Relaxed structures from a DFT study of N on O's site in amorphous InGaZnO4 of low density (5.53 g/cm³)

They can include metastable forms and reference structures, such as a clean host or a free molecule. Learned potentials proposed many of the starting structures, and made any amorphous part.

A periodic cell (Ga24In24NO95Zn24, charge +1), relaxed in r2SCAN:
168
Lattice="13.2654 0 0 0 13.2654 0 0 0 13.2654" pbc="T T T"
In 7.638 1.753 0.131
O 11.386 3.063 0.245
Ga 2.807 1.726 0.257
O 6.697 8.679 0.709
Zn 10.405 9.548 0.673
Zn 13.138 2.254 0.766
O 5.548 4.099 0.912
O 3.536 8.799 0.99
O 6.282 0.447 1.077
O 8.731 10.786 1.078
O 8.012 5.745 1.178
O 1.936 0.452 1.328
Zn 10.018 5.977 1.254
O 4.187 11.994 1.254
In 5.132 10.033 1.372
In 10.038 12.465 1.362
Zn 3.73 4.69 1.485
Ga 2.356 11.9 1.467
O 3.12 2.901 1.632
Ga 7.582 7.451 1.713
O 9.427 7.848 1.746
Ga 7.132 4.291 1.82
O 12.132 12.563 1.818
O 8.189 2.797 1.873
Zn 10.226 3.031 1.894
O 11.28 9.809 2.355
Ga 5.419 13.003 2.518
O 10.212 1.238 2.626
O 10.727 4.764 2.571
O 4.104 6.133 2.633
O 0.146 2.16 2.699
Zn 3.366 7.907 2.682
O 1.408 11.04 2.742
Zn 8.074 10.738 2.924
Zn 12.685 10.933 3.035
O 6.15 11.154 2.975
In 2.314 1.659 3.087
Ga 10.223 8.622 3.234
O 6.636 7.436 3.303
In 12.07 0.718 3.436
O 9.211 12.234 3.408
O 3.89 0.296 3.533
O 3.886 9.824 3.501
O 6.689 4.595 3.623
Ga 5.492 6.063 3.797
In 8.458 0.914 3.883
O 6.428 0.471 4.028
O 11.267 7.374 4.088
O 2.06 8.016 4.056
O 8.83 9.412 4.113
Ga 1.959 9.915 4.148
Ga 11.037 5.535 4.169
Zn 0.026 3.201 4.522
Ga 5.229 10.508 4.532
O 0.03 9.752 4.606
O 12.205 12.289 4.593
O 1.919 2.866 4.657
Zn 7.452 8.301 4.829
O 8.963 2.702 4.935
Ga 8.035 4.291 4.873
O 9.372 5.593 5.001
Zn 10.274 11.79 5.028
Ga 4.88 0.3 5.114
O 12.466 4.854 5.133
O 11.926 1.948 5.189
O 4.649 6.196 5.404
In 2.713 7.002 5.693
In 12.118 8.431 5.664
O 5.954 9.292 5.654
O 2.058 10.995 5.69
O 4.875 11.84 5.782
O 9.446 0.193 5.891
Ga 10.337 1.887 6.012
O 11.009 10.344 6.089
In 13.229 11.263 6.136
O 4.341 1.629 6.188
In 2.936 3.301 6.388
O 1.992 5.179 6.438
O 7.197 4.528 6.455
O 0.344 7.247 6.467
O 7.734 7.431 6.513
Ga 0.163 5.44 6.608
Ga 9.241 6.462 6.674
Zn 5.628 5.508 6.91
O 10.655 7.627 7.1
In 3.536 10.714 7.112
O 2.871 8.542 7.16
O 7.128 1.765 7.502
O 1.399 2.39 7.465
Zn 8.543 0.396 7.627
Ga 5.368 2.167 7.629
In 6.568 8.834 7.611
O 4.573 3.848 7.655
O 9.933 2.145 7.805
O 9.665 5.087 7.8
In 10.134 9.529 7.765
O 13.093 9.773 7.807
In 8.254 3.514 7.945
O 12.952 12.436 7.916
Zn 1.009 8.334 7.952
O 8.184 10.054 7.994
O 2.75 12.309 8.199
In 1.167 0.531 8.328
O 12.871 4.804 8.257
N 5.195 6.402 8.595
O 4.839 9.754 8.575
Ga 0.652 3.399 8.864
O 6.378 7.226 8.983
In 3.682 7.801 9.021
Ga 12.641 11.019 9.108
O 4.796 1.43 9.192
In 11 5.48 9.287
O 7.958 12.886 9.273
O 10.854 10.604 9.383
O 12.993 1.895 9.504
Zn 11.033 2.168 9.458
Zn 5.19 4.645 9.512
O 1.681 7.369 9.46
O 7.139 4.078 9.562
Zn 8.011 10.917 9.639
Zn 6.278 0.447 9.786
O 2.113 3.497 9.952
Ga 3.211 12.414 9.969
O 2.076 0.562 10.291
O 11.588 7.298 10.254
Zn 3.597 2.151 10.489
O 10.988 3.835 10.516
O 4.978 12.31 10.51
O 9.183 6.134 10.574
O 10.203 0.94 10.664
O 7.005 9.386 10.72
O 2.919 10.68 10.65
In 5.026 10.187 10.756
O 13.243 11.03 10.839
In 0.258 7.158 10.934
Zn 6.39 7.545 10.908
Ga 7.957 4.867 11.005
O 4.386 8.143 11.057
Zn 0.62 1.503 11.219
O 4.41 3.936 11.195
Ga 8.746 13.255 11.159
Zn 10.559 10.559 11.255
O 8.745 11.416 11.36
O 7.031 0.638 11.648
O 0.249 5.258 11.642
Ga 10.241 7.216 11.621
Ga 1.454 10.276 11.641
O 6.515 5.88 11.717
In 2.149 4.436 11.772
O 1.305 8.502 12.126
Zn 11.756 4.513 12.218
O 9.732 8.884 12.174
O 3.982 1.204 12.273
Zn 10.854 1.596 12.341
O 7.502 3.549 12.292
Ga 5.745 4.333 12.397
O 12.696 0.854 12.579
In 7.76 9.994 12.647
In 5.314 12.903 12.64
O 1.402 2.658 12.691
In 3.175 7.642 12.662
O 5.757 10.846 12.715
O 10.986 6.176 12.909
O 11.123 11.182 12.959
O 9.333 0.522 13.132
O 3.055 5.671 13.124
In 12.879 12.172 13.123
O 1.492 11.346 13.153

A periodic cell (Ga24In24NO95Zn24, charge +1), relaxed in HSE06:
168
Lattice="13.2654 0 0 0 13.2654 0 0 0 13.2654" pbc="T T T"
In 7.629 1.755 0.126
Ga 2.81 1.723 0.262
O 11.396 3.06 0.255
O 6.716 8.716 0.73
Zn 10.414 9.558 0.664
Zn 13.142 2.251 0.767
O 5.545 4.129 0.907
O 3.567 8.775 0.982
O 6.261 0.462 1.07
O 8.742 10.8 1.069
O 8.003 5.766 1.168
O 1.949 0.451 1.338
Zn 10.014 5.988 1.26
O 4.178 11.985 1.256
In 5.128 10.04 1.363
In 10.023 12.476 1.368
Zn 3.725 4.7 1.479
Ga 2.349 11.899 1.467
O 3.118 2.901 1.631
Ga 7.587 7.467 1.717
O 9.428 7.854 1.748
O 8.191 2.826 1.825
Ga 7.133 4.309 1.805
O 12.101 12.569 1.821
Zn 10.218 3.033 1.896
O 11.3 9.788 2.345
Ga 5.42 13.003 2.513
O 10.713 4.772 2.581
O 10.194 1.242 2.654
O 0.146 2.13 2.705
O 4.089 6.12 2.663
Zn 3.36 7.9 2.679
O 1.411 11.033 2.744
Zn 8.073 10.74 2.914
Zn 12.687 10.925 3.039
O 6.141 11.156 2.967
In 2.324 1.663 3.083
Ga 10.232 8.623 3.228
O 6.641 7.427 3.302
In 12.053 0.715 3.442
O 9.211 12.234 3.411
O 3.904 0.314 3.526
O 3.885 9.817 3.501
O 6.706 4.603 3.615
Ga 5.498 6.06 3.795
In 8.463 0.891 3.923
O 6.437 0.461 4.027
O 11.258 7.38 4.108
O 2.066 8.014 4.066
O 8.831 9.407 4.091
Ga 1.959 9.908 4.149
Ga 11.046 5.54 4.172
Zn 0.025 3.185 4.511
Ga 5.223 10.51 4.523
O 0.029 9.747 4.616
O 12.215 12.29 4.591
O 1.919 2.831 4.665
Zn 7.454 8.307 4.826
O 8.946 2.695 4.94
Ga 8.039 4.295 4.874
O 9.394 5.572 5.029
Zn 10.285 11.798 5.032
Ga 4.885 0.301 5.107
O 12.478 4.848 5.118
O 11.912 1.943 5.186
O 4.662 6.213 5.401
In 2.729 6.992 5.682
In 12.118 8.433 5.674
O 5.97 9.316 5.652
O 2.059 10.978 5.695
O 4.856 11.84 5.768
O 9.445 0.2 5.899
Ga 10.329 1.897 6.013
O 11.005 10.344 6.088
In 13.235 11.257 6.127
O 4.357 1.631 6.181
In 2.932 3.286 6.384
O 1.999 5.171 6.404
O 7.204 4.544 6.453
O 0.328 7.231 6.465
O 7.751 7.451 6.517
Ga 0.174 5.429 6.592
Ga 9.249 6.472 6.682
Zn 5.612 5.501 6.911
O 10.645 7.654 7.095
O 2.882 8.522 7.149
In 3.534 10.715 7.109
O 7.129 1.793 7.507
O 1.429 2.366 7.483
Zn 8.535 0.426 7.639
Ga 5.367 2.171 7.628
O 4.562 3.844 7.643
In 6.561 8.839 7.599
In 10.111 9.543 7.746
O 9.926 2.169 7.801
O 9.66 5.112 7.829
O 13.109 9.769 7.78
In 8.251 3.538 7.94
Zn 1.018 8.321 7.927
O 12.975 12.419 7.905
O 8.171 10.043 8.008
O 12.883 4.782 8.238
O 2.753 12.291 8.209
In 1.173 0.512 8.331
N 5.187 6.417 8.598
O 4.826 9.752 8.57
Ga 0.649 3.376 8.859
O 6.348 7.238 8.965
In 3.678 7.805 9.013
Ga 12.644 10.996 9.085
O 4.804 1.441 9.192
In 11.015 5.46 9.297
O 7.953 12.891 9.277
O 10.861 10.58 9.363
O 12.999 1.866 9.485
Zn 11.038 2.157 9.46
Zn 5.191 4.651 9.509
O 1.683 7.395 9.466
O 7.141 4.088 9.554
Zn 7.991 10.924 9.642
Zn 6.273 0.449 9.801
O 2.08 3.483 9.981
Ga 3.212 12.407 9.975
O 2.078 0.55 10.282
O 11.603 7.263 10.265
Zn 3.595 2.15 10.489
O 11.073 3.83 10.514
O 4.978 12.305 10.512
O 9.204 6.094 10.604
O 10.175 0.966 10.676
O 6.986 9.401 10.738
O 2.925 10.697 10.696
In 5.015 10.189 10.763
O 13.245 10.999 10.81
In 0.27 7.162 10.933
Zn 6.367 7.552 10.891
Ga 7.937 4.869 11.007
O 4.369 8.153 11.052
Zn 0.626 1.499 11.213
O 4.398 3.94 11.191
Zn 10.561 10.546 11.242
Ga 8.742 13.252 11.161
O 8.752 11.416 11.356
Ga 10.25 7.205 11.626
Ga 1.441 10.281 11.649
O 7.032 0.627 11.661
O 0.279 5.295 11.691
O 6.5 5.883 11.702
In 2.143 4.43 11.786
O 1.309 8.504 12.124
Zn 11.777 4.526 12.238
O 9.735 8.875 12.164
O 3.974 1.188 12.278
O 7.47 3.541 12.276
Zn 10.856 1.589 12.355
Ga 5.73 4.341 12.391
O 12.701 0.843 12.575
In 7.762 10.01 12.648
In 5.313 12.904 12.641
O 1.409 2.651 12.696
In 3.166 7.647 12.655
O 5.757 10.857 12.717
O 10.991 6.182 12.921
O 11.13 11.182 12.945
O 9.326 0.527 13.147
O 3.064 5.68 13.103
In 12.861 12.178 13.146
O 1.456 11.343 13.167

A periodic cell (Ga24In24NO95Zn24, net moment 1 μB), relaxed in r2SCAN:
168
Lattice="13.2654 0 0 0 13.2654 0 0 0 13.2654" pbc="T T T"
In 7.643 1.753 0.085
O 2.941 5.648 0.068
O 11.39 3.022 0.207
Ga 2.83 1.704 0.274
Zn 13.148 2.216 0.724
Zn 10.4 9.508 0.656
O 6.721 8.666 0.827
O 5.559 4.179 0.885
O 8.725 10.73 1.014
O 6.306 0.428 1.08
O 3.635 8.654 1.072
O 1.942 0.402 1.309
O 8.01 5.712 1.274
Zn 10.004 5.954 1.255
O 4.18 11.96 1.25
In 10.052 12.402 1.287
In 5.127 10.011 1.41
Ga 2.32 11.826 1.352
Zn 3.756 4.668 1.565
O 3.194 2.837 1.663
O 12.146 12.524 1.732
Ga 7.58 7.413 1.817
O 9.432 7.818 1.761
O 8.173 2.755 1.872
Zn 10.244 3.044 1.86
Ga 7.104 4.256 1.861
O 11.229 9.824 2.363
Ga 5.409 13.012 2.525
O 10.242 1.249 2.568
O 10.737 4.755 2.588
O 0.17 2.159 2.659
Zn 3.395 7.8 2.739
O 1.431 11.016 2.723
O 4.016 5.971 2.947
Zn 8.06 10.718 2.854
Zn 12.707 10.903 2.969
O 6.146 11.188 2.991
In 2.31 1.613 3.078
In 12.093 0.701 3.341
Ga 10.194 8.619 3.253
O 9.175 12.255 3.309
O 6.616 7.346 3.401
O 3.899 9.84 3.544
O 3.924 0.333 3.587
O 6.671 4.501 3.685
In 8.465 0.975 3.763
O 6.454 0.526 4.009
Ga 5.511 5.972 3.98
O 11.254 7.381 4.111
O 2.106 7.999 4.127
O 8.729 9.357 4.066
Ga 1.985 9.904 4.146
Ga 11.011 5.54 4.188
Zn 0.024 3.194 4.502
O 12.193 12.291 4.516
O 0.04 9.758 4.584
Ga 5.225 10.586 4.556
O 1.915 2.827 4.655
O 8.992 2.709 4.913
Ga 8.02 4.27 4.944
Zn 7.393 8.288 4.918
Zn 10.231 11.826 4.918
O 9.323 5.622 5
Ga 4.955 0.432 5.149
O 11.941 1.915 5.123
O 12.464 4.854 5.135
O 4.817 6.216 5.659
In 2.858 6.973 5.714
In 12.097 8.475 5.68
O 5.922 9.351 5.689
O 2.06 10.961 5.723
O 9.425 0.188 5.838
O 4.889 11.947 5.797
O 10.875 10.356 5.943
Ga 10.357 1.848 5.959
In 13.21 11.326 6.064
O 4.52 1.847 6.201
In 2.967 3.32 6.352
O 2.011 5.19 6.416
O 7.186 4.456 6.54
Ga 0.179 5.465 6.589
O 0.292 7.272 6.552
O 7.626 7.336 6.624
Ga 9.239 6.484 6.686
O 10.575 7.713 7.06
In 3.571 10.781 7.118
O 2.915 8.489 7.183
Zn 5.863 5.668 7.267
O 1.461 2.376 7.459
Zn 8.547 0.385 7.592
O 7.17 1.791 7.589
O 12.885 9.834 7.615
Ga 5.469 2.409 7.737
O 9.8 5.082 7.721
In 6.401 8.789 7.657
In 10.05 9.626 7.672
O 10.01 2.087 7.767
O 4.527 4.055 7.781
Zn 1.008 8.563 7.804
O 12.982 12.457 7.888
In 8.399 3.499 7.987
O 8.068 9.979 7.974
O 12.964 4.818 8.268
O 2.759 12.304 8.262
In 1.208 0.524 8.357
O 5.52 7.092 8.644
O 4.783 9.858 8.617
Ga 0.698 3.38 8.857
Ga 12.601 11.011 9.047
O 4.831 1.512 9.188
In 3.494 7.915 9.157
O 7.965 12.842 9.234
In 11.059 5.455 9.292
O 10.802 10.629 9.329
O 13.037 1.891 9.507
Zn 11.063 2.096 9.452
O 7.227 4.164 9.467
Zn 3.856 4.635 9.503
Zn 7.931 10.867 9.607
Zn 6.294 0.455 9.728
O 1.437 8.662 9.66
O 2.184 3.424 9.935
Ga 3.223 12.385 10.042
N 2.722 6.133 10.149
O 2.112 0.56 10.324
O 11.72 7.224 10.259
O 10.938 3.771 10.472
O 9.232 6.148 10.513
O 5.028 12.32 10.504
O 10.236 0.833 10.634
Zn 3.673 2.038 10.606
Zn 6.187 7.368 10.562
O 6.955 9.219 10.63
In 0.513 7.084 10.748
In 5.046 10.179 10.801
O 2.991 10.737 10.837
O 13.247 11.054 10.766
Ga 7.976 4.88 10.938
O 4.372 8.167 11.132
Ga 8.742 13.188 11.129
Zn 0.653 1.495 11.233
Zn 10.502 10.517 11.203
O 4.316 3.857 11.339
O 8.662 11.335 11.33
Ga 1.408 10.051 11.434
O 0.2 5.178 11.497
O 7.048 0.624 11.617
Ga 10.336 7.178 11.579
O 6.543 5.907 11.662
In 2.138 4.49 11.816
O 9.756 8.829 12.145
Zn 11.752 4.475 12.168
O 4 1.098 12.326
Zn 10.863 1.537 12.313
O 7.506 3.557 12.258
Ga 5.765 4.36 12.339
O 1.259 8.384 12.262
O 12.71 0.807 12.55
In 7.752 9.818 12.606
In 5.377 12.842 12.647
O 1.433 2.644 12.697
In 3.141 7.571 12.71
O 5.81 10.784 12.731
O 10.937 6.091 12.899
O 11.103 11.142 12.897
In 12.898 12.085 12.99
O 9.325 0.489 13.095
O 1.456 11.188 13.084

A periodic cell (Ga24In24NO95Zn24, net moment 1 μB), relaxed in HSE06:
168
Lattice="13.2654 0 0 0 13.2654 0 0 0 13.2654" pbc="T T T"
O 2.943 5.659 0.046
In 7.636 1.752 0.089
O 11.396 3.027 0.22
Ga 2.822 1.711 0.274
Zn 10.404 9.515 0.649
Zn 13.151 2.229 0.726
O 6.736 8.706 0.839
O 5.556 4.206 0.881
O 8.734 10.745 1.008
O 6.283 0.444 1.074
O 3.658 8.635 1.055
O 1.952 0.41 1.323
O 8.002 5.741 1.251
Zn 10.003 5.969 1.26
O 4.173 11.952 1.255
In 10.039 12.407 1.295
In 5.118 10.015 1.401
Ga 2.318 11.839 1.369
Zn 3.749 4.682 1.552
O 3.183 2.846 1.657
O 12.117 12.535 1.743
O 8.179 2.792 1.825
Ga 7.11 4.28 1.837
Ga 7.584 7.434 1.813
O 9.432 7.829 1.764
Zn 10.232 3.046 1.869
O 11.248 9.81 2.354
Ga 5.415 13.013 2.524
O 10.223 1.258 2.612
O 10.728 4.768 2.593
O 0.167 2.131 2.667
Zn 3.385 7.79 2.724
O 1.432 11.007 2.725
Zn 8.06 10.72 2.85
O 4.021 5.97 2.948
Zn 12.709 10.896 2.982
O 6.139 11.19 2.982
In 2.322 1.625 3.073
Ga 10.205 8.623 3.248
O 9.186 12.247 3.318
In 12.077 0.699 3.355
O 6.624 7.348 3.394
O 3.899 9.839 3.533
O 3.939 0.353 3.575
O 6.695 4.52 3.669
In 8.479 0.939 3.826
O 6.465 0.517 4.012
Ga 5.521 5.975 3.967
O 11.253 7.392 4.124
O 2.123 7.995 4.136
O 8.739 9.358 4.052
Ga 1.99 9.894 4.146
Ga 11.027 5.551 4.185
Zn 0.023 3.18 4.491
Ga 5.218 10.586 4.545
O 12.211 12.29 4.526
O 0.045 9.753 4.597
O 1.917 2.805 4.657
O 8.982 2.704 4.927
Ga 8.034 4.278 4.933
Zn 7.397 8.299 4.909
Zn 10.25 11.823 4.933
O 9.352 5.609 5.017
Ga 4.957 0.431 5.14
O 11.936 1.908 5.132
O 12.476 4.848 5.119
O 4.822 6.222 5.64
In 2.872 6.963 5.711
In 12.094 8.481 5.693
O 5.932 9.37 5.682
O 2.076 10.938 5.728
O 9.429 0.194 5.843
O 4.876 11.947 5.78
Ga 10.357 1.857 5.966
O 10.875 10.348 5.961
In 13.234 11.317 6.062
O 4.511 1.834 6.198
In 2.96 3.305 6.347
O 2.016 5.181 6.39
O 7.211 4.495 6.528
O 0.268 7.255 6.542
Ga 0.185 5.454 6.576
O 7.643 7.36 6.618
Ga 9.24 6.488 6.69
O 10.566 7.727 7.059
In 3.579 10.79 7.122
Zn 5.853 5.675 7.25
O 2.93 8.449 7.192
O 7.167 1.815 7.543
O 1.478 2.355 7.463
Zn 8.532 0.412 7.601
In 6.392 8.796 7.639
O 12.922 9.831 7.598
Ga 5.462 2.394 7.729
O 9.791 5.102 7.748
In 10.029 9.622 7.67
O 10.001 2.103 7.767
O 4.525 4.039 7.761
Zn 1.016 8.527 7.789
O 13.007 12.436 7.882
In 8.393 3.515 7.963
O 8.059 9.966 7.99
O 12.966 4.793 8.246
O 2.766 12.306 8.257
In 1.209 0.513 8.357
O 5.53 7.111 8.634
O 4.781 9.868 8.607
Ga 0.693 3.36 8.843
Ga 12.613 10.986 9.033
O 4.84 1.517 9.193
In 3.492 7.898 9.166
O 7.952 12.852 9.239
In 11.063 5.442 9.301
O 10.818 10.599 9.316
O 13.039 1.869 9.488
Zn 11.063 2.095 9.457
O 7.242 4.119 9.467
Zn 3.857 4.596 9.495
O 1.431 8.58 9.643
Zn 7.912 10.877 9.609
Zn 6.281 0.448 9.758
O 2.161 3.411 9.94
Ga 3.213 12.373 10.038
N 2.778 6.118 10.166
O 2.104 0.543 10.314
O 11.702 7.203 10.269
O 11.012 3.773 10.477
O 9.231 6.107 10.542
O 5.009 12.313 10.515
Zn 3.661 2.021 10.608
Zn 6.18 7.385 10.561
O 10.208 0.862 10.65
O 6.943 9.244 10.652
In 0.481 7.111 10.784
In 5.033 10.182 10.803
O 2.976 10.729 10.831
O 13.246 11.027 10.753
Ga 7.95 4.864 10.934
O 4.369 8.187 11.131
Ga 8.738 13.189 11.135
Zn 0.654 1.498 11.226
Zn 10.507 10.506 11.196
O 4.3 3.832 11.346
O 8.675 11.341 11.324
O 0.223 5.225 11.536
Ga 1.401 10.086 11.482
O 7.046 0.607 11.638
O 6.513 5.89 11.627
Ga 10.316 7.169 11.584
In 2.142 4.5 11.8
O 9.746 8.826 12.14
Zn 11.766 4.496 12.19
O 3.978 1.075 12.332
Zn 10.862 1.537 12.331
O 7.474 3.543 12.25
Ga 5.746 4.354 12.335
O 1.267 8.408 12.265
O 12.713 0.807 12.548
In 7.75 9.846 12.608
O 1.434 2.651 12.691
In 3.139 7.574 12.693
O 5.801 10.797 12.73
In 5.365 12.844 12.655
O 10.945 6.112 12.909
O 11.11 11.145 12.891
In 12.877 12.103 13.022
O 9.321 0.495 13.117
O 1.433 11.218 13.101

A periodic cell (Ga24In24NO95Zn24, charge -1), relaxed in r2SCAN:
168
Lattice="13.2654 0 0 0 13.2654 0 0 0 13.2654" pbc="T T T"
In 7.635 1.765 0.083
O 11.37 3.008 0.213
O 2.824 5.618 0.182
Ga 2.83 1.696 0.289
Zn 13.138 2.216 0.731
Zn 10.422 9.512 0.653
O 6.745 8.695 0.847
O 5.566 4.194 0.871
O 3.672 8.505 0.964
O 8.752 10.735 1.011
O 6.292 0.445 1.085
O 4.169 11.949 1.236
O 1.93 0.393 1.316
O 8.011 5.713 1.289
Zn 10.001 5.956 1.257
Ga 2.309 11.819 1.333
In 10.066 12.405 1.282
In 5.065 9.962 1.386
Zn 3.751 4.628 1.564
O 3.243 2.783 1.698
O 12.154 12.526 1.732
Ga 7.581 7.419 1.821
O 9.437 7.816 1.769
O 8.169 2.758 1.875
Zn 10.234 3.048 1.864
Ga 7.097 4.26 1.866
O 11.24 9.816 2.367
Ga 5.404 12.997 2.524
O 10.244 1.255 2.578
O 10.741 4.759 2.591
Zn 3.297 7.665 2.595
O 0.166 2.161 2.668
O 1.432 11.016 2.72
Zn 8.049 10.724 2.834
O 3.987 5.895 2.995
Zn 12.717 10.898 2.965
O 6.143 11.193 2.969
In 2.305 1.587 3.092
In 12.095 0.696 3.342
Ga 10.191 8.625 3.26
O 9.18 12.254 3.308
O 6.605 7.33 3.397
O 3.902 9.875 3.474
O 3.927 0.318 3.6
O 6.667 4.492 3.692
In 8.463 0.973 3.758
O 6.454 0.536 4.007
Ga 5.503 5.961 3.99
O 8.712 9.361 4.05
O 11.247 7.386 4.128
O 2.158 7.981 4.091
Ga 2.019 9.883 4.111
Ga 11.008 5.543 4.193
Zn 0.02 3.188 4.517
Ga 5.209 10.6 4.529
O 12.207 12.286 4.523
O 0.065 9.745 4.575
O 1.896 2.766 4.692
O 8.977 2.707 4.923
Zn 7.371 8.297 4.903
Zn 10.235 11.825 4.919
Ga 8.007 4.27 4.961
O 9.317 5.617 5.002
O 11.929 1.911 5.126
O 12.465 4.857 5.136
Ga 4.964 0.453 5.157
O 4.841 6.213 5.679
In 2.891 6.98 5.713
In 12.114 8.482 5.692
O 5.888 9.353 5.666
O 2.103 10.908 5.719
O 9.415 0.183 5.841
O 4.9 11.96 5.788
O 10.868 10.338 5.923
Ga 10.345 1.844 5.96
In 13.258 11.321 6.049
O 4.538 1.879 6.21
In 2.954 3.318 6.375
O 2.012 5.189 6.376
O 7.173 4.462 6.558
Ga 0.188 5.473 6.589
O 0.316 7.28 6.555
O 7.647 7.37 6.612
Ga 9.242 6.494 6.684
O 10.589 7.71 7.069
In 3.602 10.792 7.135
O 2.969 8.439 7.231
Zn 5.84 5.657 7.317
O 1.446 2.398 7.493
Zn 8.529 0.398 7.595
O 7.153 1.811 7.629
In 6.392 8.8 7.641
O 12.908 9.832 7.584
O 9.805 5.088 7.711
In 10.034 9.624 7.655
O 9.997 2.082 7.767
Ga 5.453 2.456 7.775
O 4.475 4.088 7.846
Zn 1.063 8.585 7.793
O 8.06 10.01 7.941
O 12.996 12.451 7.872
In 8.405 3.512 8.003
O 12.953 4.819 8.259
O 2.756 12.318 8.26
In 1.194 0.539 8.378
O 4.834 9.916 8.604
O 5.541 7.107 8.657
Ga 0.687 3.403 8.903
Ga 12.617 10.996 9.03
O 4.814 1.519 9.197
O 7.956 12.845 9.235
In 11.06 5.466 9.292
In 3.496 7.871 9.252
O 10.815 10.611 9.311
O 13.009 1.911 9.53
Zn 11.04 2.106 9.463
O 7.239 4.196 9.475
Zn 3.696 4.754 9.545
O 1.456 8.755 9.648
Zn 7.943 10.863 9.602
Zn 6.288 0.47 9.725
O 2.166 3.393 9.985
Ga 3.207 12.396 10.052
O 11.756 7.219 10.249
O 2.088 0.559 10.333
N 2.66 6.235 10.384
O 10.812 3.779 10.459
O 9.238 6.201 10.494
O 5.021 12.357 10.507
O 10.238 0.819 10.636
Zn 3.683 2.085 10.62
Zn 6.236 7.407 10.573
O 7.02 9.262 10.62
In 0.575 7.013 10.672
In 5.081 10.231 10.784
O 13.25 11.06 10.752
Ga 8.012 4.904 10.94
O 3.003 10.764 10.863
O 4.493 8.268 11.14
Ga 8.735 13.192 11.128
Zn 0.66 1.525 11.249
Zn 10.522 10.524 11.193
O 8.69 11.347 11.327
O 4.311 3.887 11.353
O 0.12 5.077 11.432
Ga 1.413 9.997 11.371
O 7.045 0.634 11.619
Ga 10.373 7.193 11.568
O 6.579 5.931 11.67
In 2.089 4.513 11.853
O 9.791 8.839 12.148
Zn 11.705 4.447 12.156
O 1.24 8.353 12.225
O 3.988 1.102 12.325
Zn 10.861 1.516 12.319
O 7.521 3.569 12.252
Ga 5.779 4.378 12.318
In 3.143 7.439 12.519
O 12.708 0.806 12.551
In 7.764 9.839 12.61
O 1.428 2.641 12.74
O 5.83 10.803 12.738
In 5.365 12.849 12.654
O 10.907 6.071 12.889
O 11.114 11.155 12.893
In 12.917 12.078 12.962
O 9.315 0.494 13.106
O 1.455 11.164 13.079
